Relaxed structures: P63mc ZnO(11-20) on P21/m ZrS3(001)

2 cells of ZnO(11-20) on 3 of ZrS3(001), with [0001] along [100]; the film is strained by −1.1% and −2.5% in the plane and +2.3% along its normal. The learned potential PET-MAD placed the film on the substrate, for up to three pairs of terminations. DFT then relaxed up to 6 Å on each side of the interface, with the rest of the substrate held and the rest of the film rigid, and the same atoms of each slab alone.

The interface (56 O, 54 S, 56 Zn and 18 Zr atoms), relaxed in r2SCAN+rVV10:
184
Lattice="0 5.1429 0 -10.9101 0 0 0 0 61.44" pbc="T T F"
S -10.007 1.978 6.778
S -6.37 1.978 6.778
S -2.734 1.978 6.778
S -10 5.057 6.771
S -6.364 5.057 6.771
S -2.727 5.057 6.771
Zr -8.184 0.947 8.347
Zr -4.548 0.947 8.347
Zr -0.911 0.947 8.347
S -8.183 3.519 9.259
S -4.546 3.519 9.259
S -0.909 3.519 9.259
S -10.002 0.942 10.211
S -6.365 0.942 10.211
S -2.728 0.942 10.211
Zr -10.001 3.515 11.122
Zr -6.364 3.515 11.122
Zr -2.728 3.515 11.122
S -8.183 2.474 12.682
S -4.546 2.474 12.682
S -0.909 2.474 12.682
S -8.183 4.537 12.702
S -4.546 4.537 12.702
S -0.909 4.537 12.702
S -10.001 1.086 15.722
S -6.364 1.086 15.722
S -2.728 1.086 15.722
S -10.001 3.149 15.742
S -6.364 3.149 15.742
S -2.728 3.149 15.742
Zr -8.183 2.108 17.302
Zr -4.546 2.108 17.302
Zr -0.909 2.108 17.302
S -8.183 4.681 18.199
S -4.546 4.681 18.199
S -0.909 4.681 18.199
S -10.001 2.108 19.172
S -6.364 2.108 19.172
S -2.728 2.108 19.172
Zr -10.001 4.681 20.069
Zr -6.364 4.681 20.069
Zr -2.728 4.681 20.069
S -8.183 0.56 21.648
S -4.546 0.56 21.648
S -0.909 0.56 21.648
S -8.183 3.64 21.628
S -4.546 3.64 21.628
S -0.909 3.64 21.628
S -10.001 2.251 24.668
S -6.364 2.251 24.668
S -2.728 2.251 24.668
S -10.001 4.315 24.688
S -6.364 4.315 24.688
S -2.728 4.315 24.688
Zr -8.183 3.274 26.248
Zr -4.546 3.274 26.248
Zr -0.909 3.274 26.248
S -8.19 0.717 27.146
S -4.551 0.71 27.133
S -0.894 0.682 27.141
S -10 3.271 28.125
S -6.368 3.29 28.118
S -2.724 3.256 28.112
Zr -9.996 0.695 29.031
Zr -6.372 0.743 29.007
Zr -2.724 0.663 28.988
S -0.933 1.813 30.443
S -8.147 4.767 30.509
S -4.591 4.767 30.48
S -4.472 1.69 30.596
S -8.225 1.685 30.709
S -0.904 4.908 30.761
O -5.813 2.462 33.238
O -0.273 2.466 33.206
O -9.292 5.032 33.225
Zn -0.145 4.343 33.271
O -3.816 5.038 33.276
Zn -4.074 1.742 33.415
Zn -9.444 1.753 33.35
Zn -5.529 4.287 33.463
Zn -1.143 1.857 34.808
Zn -8.446 4.425 34.832
O -1.09 5.034 34.838
Zn -6.642 1.85 34.869
O -8.484 2.464 34.877
O -3.009 2.459 34.863
Zn -2.932 4.423 34.87
O -6.583 5.033 34.896
Zn -9.346 1.847 36.528
Zn -3.865 1.846 36.529
O -5.731 2.453 36.519
O -0.299 2.453 36.501
Zn -5.704 4.418 36.543
Zn -0.25 4.419 36.503
O -9.299 5.027 36.514
O -3.839 5.023 36.521
Zn -1.135 1.848 38.157
Zn -6.598 1.851 38.164
O -8.462 2.454 38.165
O -3 2.454 38.17
Zn -8.448 4.421 38.158
Zn -2.978 4.42 38.167
O -6.584 5.028 38.172
O -1.115 5.024 38.156
Zn -9.321 1.85 39.814
Zn -3.866 1.85 39.814
O -5.729 2.45 39.814
O -0.274 2.45 39.814
Zn -5.719 4.421 39.812
Zn -0.264 4.421 39.812
O -9.307 5.023 39.811
O -3.852 5.023 39.811
Zn -6.593 1.85 41.467
Zn -1.138 1.85 41.467
O -8.457 2.45 41.467
O -3.002 2.45 41.467
Zn -8.447 4.421 41.465
Zn -2.992 4.421 41.465
O -6.579 5.023 41.464
O -1.124 5.023 41.464
Zn -9.321 1.85 43.12
Zn -3.866 1.85 43.12
O -5.729 2.45 43.12
O -0.274 2.45 43.12
Zn -5.719 4.421 43.118
Zn -0.264 4.421 43.118
O -9.307 5.023 43.117
O -3.852 5.023 43.117
Zn -6.593 1.85 44.773
Zn -1.138 1.85 44.773
O -8.457 2.45 44.773
O -3.002 2.45 44.773
Zn -8.447 4.421 44.771
Zn -2.992 4.421 44.771
O -6.579 5.023 44.77
O -1.124 5.023 44.77
Zn -9.321 1.85 46.426
Zn -3.866 1.85 46.426
O -5.729 2.45 46.426
O -0.274 2.45 46.426
Zn -5.719 4.421 46.425
Zn -0.264 4.421 46.425
O -9.307 5.023 46.423
O -3.852 5.023 46.423
Zn -6.593 1.85 48.08
Zn -1.138 1.85 48.08
O -8.457 2.45 48.08
O -3.002 2.45 48.08
Zn -8.447 4.421 48.078
Zn -2.992 4.421 48.078
O -6.579 5.023 48.077
O -1.124 5.023 48.077
Zn -9.321 1.85 49.733
Zn -3.866 1.85 49.733
O -5.729 2.45 49.733
O -0.274 2.45 49.733
Zn -5.719 4.421 49.731
Zn -0.264 4.421 49.731
O -9.307 5.023 49.73
O -3.852 5.023 49.73
Zn -6.611 1.839 51.361
Zn -1.156 1.839 51.361
O -8.476 2.443 51.392
O -3.021 2.443 51.392
Zn -8.427 4.41 51.358
Zn -2.972 4.41 51.358
O -6.562 5.014 51.39
O -1.107 5.014 51.39
O -5.761 2.458 53.022
O -0.305 2.458 53.022
O -9.279 5.03 53.018
O -3.824 5.03 53.018
Zn -9.365 1.849 53.072
Zn -3.91 1.849 53.072
Zn -5.674 4.42 53.071
Zn -0.219 4.42 53.071
Zn -6.817 1.701 54.458
Zn -1.362 1.701 54.458
Zn -8.221 4.272 54.451
Zn -2.766 4.272 54.451
O -8.513 2.454 54.698
O -3.058 2.454 54.698
O -6.526 5.025 54.697
O -1.071 5.025 54.697

The strained slab of P63mc ZnO(11-20) alone (56 O and 56 Zn atoms), relaxed in r2SCAN+rVV10:
112
Lattice="0 5.1429 0 -10.9101 0 0 0 0 34.56" pbc="T T F"
O -5.785 2.45 6.531
O -0.33 2.449 6.532
O -9.254 5.021 6.53
O -3.798 5.022 6.531
Zn -9.544 1.696 6.773
Zn -4.089 1.697 6.773
Zn -5.493 4.267 6.779
Zn -0.038 4.267 6.778
Zn -6.637 1.843 8.157
Zn -1.182 1.843 8.158
O -8.488 2.453 8.209
O -3.032 2.454 8.21
Zn -8.401 4.414 8.156
Zn -2.946 4.415 8.157
O -6.551 5.025 8.211
O -1.096 5.025 8.211
O -5.749 2.437 9.836
O -0.293 2.438 9.836
O -9.288 5.01 9.836
O -3.834 5.01 9.836
Zn -9.338 1.834 9.871
Zn -3.884 1.834 9.871
Zn -5.699 4.405 9.871
Zn -0.243 4.405 9.871
Zn -6.596 1.842 11.494
Zn -1.14 1.842 11.493
O -8.459 2.444 11.502
O -3.004 2.445 11.502
Zn -8.442 4.412 11.492
Zn -2.987 4.413 11.492
O -6.578 5.016 11.502
O -1.123 5.016 11.501
Zn -9.321 1.838 13.146
Zn -3.866 1.838 13.146
O -5.729 2.438 13.146
O -0.274 2.438 13.146
Zn -5.719 4.409 13.144
Zn -0.264 4.409 13.144
O -9.307 5.011 13.143
O -3.852 5.011 13.143
Zn -6.593 1.838 14.799
Zn -1.138 1.838 14.799
O -8.457 2.438 14.799
O -3.002 2.438 14.799
Zn -8.447 4.409 14.797
Zn -2.992 4.409 14.797
O -6.579 5.011 14.796
O -1.124 5.011 14.796
O -9.307 5.011 16.449
O -3.852 5.011 16.449
Zn -9.321 1.838 16.452
Zn -3.866 1.838 16.452
O -5.729 2.438 16.452
O -0.274 2.438 16.452
Zn -5.719 4.409 16.45
Zn -0.264 4.409 16.45
Zn -6.593 1.838 18.105
Zn -1.138 1.838 18.105
O -8.457 2.438 18.105
O -3.002 2.438 18.105
Zn -8.447 4.409 18.103
Zn -2.992 4.409 18.103
O -6.579 5.011 18.102
O -1.124 5.011 18.102
Zn -9.321 1.838 19.758
Zn -3.866 1.838 19.758
O -5.729 2.438 19.759
O -0.274 2.438 19.759
Zn -5.719 4.409 19.756
Zn -0.264 4.409 19.756
O -9.307 5.011 19.755
O -3.852 5.011 19.755
Zn -6.593 1.838 21.412
Zn -1.138 1.838 21.412
O -8.457 2.438 21.412
O -3.002 2.438 21.412
Zn -8.447 4.409 21.41
Zn -2.992 4.409 21.41
O -6.579 5.011 21.409
O -1.124 5.011 21.409
Zn -9.321 1.838 23.065
Zn -3.866 1.838 23.065
O -5.729 2.438 23.065
O -0.274 2.438 23.065
Zn -5.719 4.409 23.063
Zn -0.264 4.409 23.063
O -9.307 5.011 23.062
O -3.852 5.011 23.062
Zn -6.611 1.827 24.693
Zn -1.156 1.827 24.693
O -8.476 2.431 24.724
O -3.021 2.431 24.724
Zn -8.427 4.398 24.69
Zn -2.972 4.398 24.69
O -6.562 5.003 24.722
O -1.107 5.003 24.722
Zn -9.365 1.837 26.404
Zn -3.91 1.837 26.404
O -5.761 2.446 26.354
O -0.305 2.446 26.354
Zn -5.674 4.408 26.403
Zn -0.219 4.408 26.403
O -9.279 5.018 26.35
O -3.824 5.018 26.35
Zn -6.817 1.689 27.79
Zn -1.362 1.689 27.79
Zn -8.221 4.26 27.783
Zn -2.766 4.26 27.783
O -8.513 2.442 28.03
O -3.058 2.442 28.03
O -6.526 5.013 28.03
O -1.071 5.013 28.03
